Relaxed crystal structures

Cu8Ga7RhO16 (P1), relaxed in r2SCAN:
{"group": "P1", "cell": {"a": 7.61, "b": 8.599, "c": 8.072, "alpha": 77.34, "beta": 114.61, "gamma": 64.23}, "sites": [["Cu", "1a", 0.9867, 0.0813, 0.0388], ["Cu", "1a", 0.0454, 0.2549, 0.7668], ["Cu", "1a", 0.6584, 0.8527, 0.9038], ["Cu", "1a", 0.4457, 0.5562, 0.94], ["Cu", "1a", 1.0066, 0.6772, 0.5412], ["Cu", "1a", 0.057, 0.7604, 0.2209], ["Cu", "1a", 0.5445, 0.4021, 0.3048], ["Cu", "1a", 0.4644, 1.0472, 0.4655], ["Rh", "1a", 0.8649, 0.9306, 0.7753], ["Ga", "1a", 0.0932, 0.9874, 0.5062], ["Ga", "1a", 0.582, 0.6126, 0.6105], ["Ga", "1a", 0.4418, 0.3159, 0.6536], ["Ga", "1a", 0.9489, 0.4155, 0.2919], ["Ga", "1a", 0.1056, 0.4395, 0.9967], ["Ga", "1a", 0.6007, 0.0938, 0.1145], ["Ga", "1a", 0.4602, 0.8048, 0.1604], ["O", "1a", 1.0042, 0.6712, 1.0105], ["O", "1a", 0.083, 0.8148, 0.6764], ["O", "1a", 0.5632, 0.4383, 0.7687], ["O", "1a", 0.4642, 0.1271, 0.8459], ["O", "1a", 0.8978, 0.5221, 0.716], ["O", "1a", 0.1582, 0.9961, 0.9228], ["O", "1a", 0.639, 0.6501, 0.0799], ["O", "1a", 0.4073, 0.8613, 0.5829], ["O", "1a", 0.945, 0.241, 0.4661], ["O", "1a", 0.1083, 0.2808, 0.194], ["O", "1a", 0.5976, 0.9156, 0.2842], ["O", "1a", 0.4571, 0.6361, 0.3465], ["O", "1a", 0.9123, 1.0203, 0.2351], ["O", "1a", 0.1155, 0.4991, 0.4398], ["O", "1a", 0.5817, 0.2059, 0.5259], ["O", "1a", 0.4145, 0.3459, 0.0735]]}

Cu8Ga7MoO16 (P1), relaxed in r2SCANh:
{"group": "P1", "cell": {"a": 7.588, "b": 8.326, "c": 8.307, "alpha": 78, "beta": 117, "gamma": 66.22}, "sites": [["Cu", "1a", 0.9867, 0.0813, 0.0388], ["Cu", "1a", 0.1222, 0.1267, 0.7837], ["Cu", "1a", 0.6926, 0.7657, 0.9233], ["Cu", "1a", 0.458, 0.4631, 0.9503], ["Cu", "1a", 1.011, 0.5954, 0.612], ["Cu", "1a", 0.0882, 0.6919, 0.2266], ["Cu", "1a", 0.719, 0.2229, 0.4669], ["Cu", "1a", 0.529, 0.9502, 0.462], ["Mo", "1a", 0.9318, 0.8807, 0.7919], ["Ga", "1a", 0.1724, 0.8847, 0.5413], ["Ga", "1a", 0.656, 0.5085, 0.6615], ["Ga", "1a", 0.4556, 0.244, 0.7044], ["Ga", "1a", 0.998, 0.3443, 0.3168], ["Ga", "1a", 0.1776, 0.3642, 1.044], ["Ga", "1a", 0.6603, 0.0006, 0.1654], ["Ga", "1a", 0.5188, 0.6874, 0.2127], ["O", "1a", 1.0574, 0.6162, 1.018], ["O", "1a", 0.158, 0.7347, 0.7275], ["O", "1a", 0.6383, 0.3348, 0.8254], ["O", "1a", 0.4941, 0.0467, 0.8961], ["O", "1a", 0.9788, 0.4036, 0.7815], ["O", "1a", 0.2035, 0.8889, 0.9985], ["O", "1a", 0.6822, 0.5589, 0.1201], ["O", "1a", 0.4884, 0.758, 0.6377], ["O", "1a", 1.0245, 0.1451, 0.4966], ["O", "1a", 0.1404, 0.2173, 0.2102], ["O", "1a", 0.644, 0.821, 0.321], ["O", "1a", 0.5284, 0.5229, 0.4065], ["O", "1a", 0.9791, 0.9079, 0.2877], ["O", "1a", 0.1487, 0.4378, 0.476], ["O", "1a", 0.5976, 0.1111, 0.5947], ["O", "1a", 0.4995, 0.2433, 0.155]]}

Cu8Ga7IrO16 (P1), relaxed in r2SCAN:
{"group": "P1", "cell": {"a": 7.694, "b": 8.328, "c": 8.427, "alpha": 75.5, "beta": 117.65, "gamma": 68.22}, "sites": [["Cu", "1a", 0.9867, 0.0813, 0.0388], ["Cu", "1a", 0.1215, 0.1571, 0.8222], ["Cu", "1a", 0.6624, 0.7807, 0.9158], ["Cu", "1a", 0.4722, 0.453, 0.9577], ["Cu", "1a", 0.8871, 0.7296, 0.5901], ["Cu", "1a", 0.0645, 0.6857, 0.2135], ["Cu", "1a", 0.7597, 0.189, 0.4989], ["Cu", "1a", 0.4951, 0.9729, 0.5282], ["Ir", "1a", 0.8997, 0.8749, 0.8281], ["Ga", "1a", 0.147, 0.8799, 0.5113], ["Ga", "1a", 0.6612, 0.5099, 0.6571], ["Ga", "1a", 0.4363, 0.2687, 0.6861], ["Ga", "1a", 0.9811, 0.3487, 0.3083], ["Ga", "1a", 0.1916, 0.3666, 1.062], ["Ga", "1a", 0.6346, 0.0065, 0.1473], ["Ga", "1a", 0.4994, 0.6843, 0.1993], ["O", "1a", 1.1668, 0.5932, 1.0675], ["O", "1a", 0.1869, 0.6862, 0.7054], ["O", "1a", 0.6349, 0.3409, 0.8245], ["O", "1a", 0.4463, 0.08, 0.8686], ["O", "1a", 0.9748, 0.4318, 0.7903], ["O", "1a", 0.1826, 0.9004, 0.9823], ["O", "1a", 0.6631, 0.5717, 0.1011], ["O", "1a", 0.4413, 0.7715, 0.5665], ["O", "1a", 1.0159, 0.133, 0.484], ["O", "1a", 0.1416, 0.2178, 0.2203], ["O", "1a", 0.6288, 0.8164, 0.3058], ["O", "1a", 0.5855, 0.4847, 0.4285], ["O", "1a", 0.9446, 0.9187, 0.248], ["O", "1a", 0.1349, 0.4515, 0.4428], ["O", "1a", 0.5882, 0.1399, 0.5856], ["O", "1a", 0.5059, 0.2341, 0.1598]]}

Cu8Ga7ZrO16 (P1), relaxed in r2SCAN:
{"group": "P1", "cell": {"a": 7.718, "b": 8.562, "c": 8.341, "alpha": 78, "beta": 113.58, "gamma": 61.41}, "sites": [["Cu", "1a", 0.9867, 0.0813, 0.0388], ["Cu", "1a", 0.1749, 0.0565, 0.729], ["Cu", "1a", 0.6066, 0.7789, 0.8005], ["Cu", "1a", 0.5655, 0.4149, 0.9504], ["Cu", "1a", 1.016, 0.5625, 0.5696], ["Cu", "1a", 0.1775, 0.5849, 0.2227], ["Cu", "1a", 0.5858, 0.3036, 0.276], ["Cu", "1a", 0.5731, 0.911, 0.4553], ["Zr", "1a", 1.0215, 0.7964, 0.7946], ["Ga", "1a", 0.1803, 0.8528, 0.4749], ["Ga", "1a", 0.6933, 0.4572, 0.62], ["Ga", "1a", 0.498, 0.2003, 0.6546], ["Ga", "1a", 1.027, 0.3045, 0.2881], ["Ga", "1a", 0.1825, 0.3217, 0.9925], ["Ga", "1a", 0.6985, -0.0432, 0.1207], ["Ga", "1a", 0.5357, 0.6827, 0.1693], ["O", "1a", 1.0305, 0.5838, 0.9644], ["O", "1a", 0.1732, 0.6901, 0.6586], ["O", "1a", 0.6475, 0.3043, 0.7658], ["O", "1a", 0.5622, -0.0017, 0.8613], ["O", "1a", 1.0144, 0.3513, 0.7396], ["O", "1a", 0.2087, 0.88, 0.9553], ["O", "1a", 0.7086, 0.5367, 0.0802], ["O", "1a", 0.5047, 0.7207, 0.5792], ["O", "1a", 1.0331, 0.112, 0.4493], ["O", "1a", 0.1851, 0.1673, 0.1858], ["O", "1a", 0.668, 0.797, 0.2768], ["O", "1a", 0.555, 0.503, 0.3593], ["O", "1a", 1.0169, 0.8567, 0.2373], ["O", "1a", 0.1796, 0.3917, 0.4353], ["O", "1a", 0.6859, 0.0541, 0.5723], ["O", "1a", 0.4982, 0.2178, 0.0819]]}

Cu8AuGa7O16 (P1), relaxed in r2SCAN:
{"group": "P1", "cell": {"a": 7.914, "b": 8.461, "c": 8.339, "alpha": 77.3, "beta": 114.47, "gamma": 64.14}, "sites": [["Cu", "1a", 0.9867, 0.0813, 0.0388], ["Cu", "1a", 0.1627, 0.0258, 0.8338], ["Cu", "1a", 0.5562, 0.8494, 0.8629], ["Cu", "1a", 0.4856, 0.5803, 0.9944], ["Cu", "1a", 1.0418, 0.5843, 0.704], ["Cu", "1a", 0.0917, 0.7203, 0.2497], ["Cu", "1a", 0.5618, 0.3409, 0.3767], ["Cu", "1a", 0.5207, 0.9766, 0.5323], ["Au", "1a", 0.9131, 0.8523, 0.8588], ["Ga", "1a", 0.1692, 0.8788, 0.5594], ["Ga", "1a", 0.6806, 0.4998, 0.7282], ["Ga", "1a", 0.4893, 0.2398, 0.752], ["Ga", "1a", 1.0291, 0.3286, 0.4125], ["Ga", "1a", 0.1836, 0.3538, 1.1104], ["Ga", "1a", 0.6782, -0.0041, 0.2203], ["Ga", "1a", 0.561, 0.7078, 0.2995], ["O", "1a", 1.1684, 0.5764, 1.1257], ["O", "1a", 0.2359, 0.6637, 0.7488], ["O", "1a", 0.671, 0.3154, 0.8825], ["O", "1a", 0.5564, 0.0303, 0.9622], ["O", "1a", 0.9724, 0.4345, 0.8472], ["O", "1a", 0.2821, 0.9433, 1.1008], ["O", "1a", 0.7211, 0.5474, 0.2185], ["O", "1a", 0.4797, 0.773, 0.6529], ["O", "1a", 1.0321, 0.122, 0.5581], ["O", "1a", 0.1677, 0.2138, 0.2981], ["O", "1a", 0.714, 0.8065, 0.4201], ["O", "1a", 0.5728, 0.5222, 0.4766], ["O", "1a", 0.9731, 0.9236, 0.3099], ["O", "1a", 0.1746, 0.4097, 0.5731], ["O", "1a", 0.6169, 0.1401, 0.616], ["O", "1a", 0.4895, 0.2341, 0.1987]]}

Cu8Ga7TaO16 (P1), relaxed in r2SCAN:
{"group": "P1", "cell": {"a": 7.75, "b": 8.545, "c": 8.073, "alpha": 78.5, "beta": 112.13, "gamma": 59.52}, "sites": [["Cu", "1a", 0.9867, 0.0813, 0.0388], ["Cu", "1a", 0.2044, 0.0692, 0.7077], ["Cu", "1a", 0.6152, 0.784, 0.7878], ["Cu", "1a", 0.58, 0.412, 0.9476], ["Cu", "1a", 0.915, 0.6048, 0.4475], ["Cu", "1a", 0.1991, 0.5681, 0.233], ["Cu", "1a", 0.5919, 0.2992, 0.2604], ["Cu", "1a", 0.5599, 0.8908, 0.3873], ["Ta", "1a", 0.9934, 0.7861, 0.7999], ["Ga", "1a", 0.1725, 0.8482, 0.4864], ["Ga", "1a", 0.6851, 0.4667, 0.6001], ["Ga", "1a", 0.5162, 0.1894, 0.6381], ["Ga", "1a", 1.015, 0.3093, 0.268], ["Ga", "1a", 0.2218, 0.2716, 0.9732], ["Ga", "1a", 0.7238, -0.0802, 0.1328], ["Ga", "1a", 0.5099, 0.7206, 0.1534], ["O", "1a", 1.0751, 0.539, 0.9702], ["O", "1a", 0.1618, 0.6912, 0.6748], ["O", "1a", 0.647, 0.3044, 0.746], ["O", "1a", 0.7207, -0.0681, 0.8804], ["O", "1a", 0.9877, 0.3869, 0.6975], ["O", "1a", 0.166, 0.8532, 0.9503], ["O", "1a", 0.6972, 0.5508, 0.0668], ["O", "1a", 0.4912, 0.7242, 0.5801], ["O", "1a", 1.0236, 0.1191, 0.4429], ["O", "1a", 0.1902, 0.1589, 0.1752], ["O", "1a", 0.4047, 0.987, -0.0196], ["O", "1a", 0.5387, 0.5102, 0.3367], ["O", "1a", 1.0342, 0.8493, 0.2462], ["O", "1a", 0.1886, 0.3755, 0.4337], ["O", "1a", 0.6905, 0.0345, 0.5409], ["O", "1a", 0.5245, 0.2062, 0.0647]]}
